Relaxed point defects in LaNi9Ge2 (I41/amd)

Each is one defect in a periodic cell, named by the atoms that it adds and removes. Nearby atoms may have rearranged, and its site needn't be the most stable one. Unless it was free, the lattice is the bulk crystal's, which may come from another functional.

One interstitial C atom (CGe4La2Ni18), relaxed in r2SCAN with the lattice free:
25
Lattice="0.0203 0 6.3603 4.9556 -4.9504 -9.5245 4.9556 4.9505 -9.5245" pbc="T T T"
Ge 9.901 -0.003 -15.92
Ni 8.67 -0.451 -13.939
Ni 7.001 1.219 -13.102
Ni 6.982 -1.233 -12.355
Ni 8.673 0.405 -11.55
Ge 7.423 2.472 -11.158
Ni 6.173 0.405 -10.765
Ni 7.863 -1.233 -9.961
Ni 7.844 1.219 -9.214
La 4.825 2.472 -8.821
Ni 6.175 -0.451 -8.376
Ge 7.433 -2.478 -7.977
C 7.433 2.472 -7.977
Ni 4.965 -2.478 -7.208
Ge 4.945 -0.003 -6.395
Ni 4.924 2.472 -5.583
Ni 3.715 0.445 -4.414
La 5.064 -2.478 -3.97
Ni 2.046 -1.225 -3.577
Ni 2.027 1.227 -2.83
Ni 3.717 -0.411 -2.026
Ni 1.217 -0.411 -1.241
Ni 2.907 1.227 -0.436
Ni 2.888 -1.225 0.311
Ni 1.22 0.445 1.148
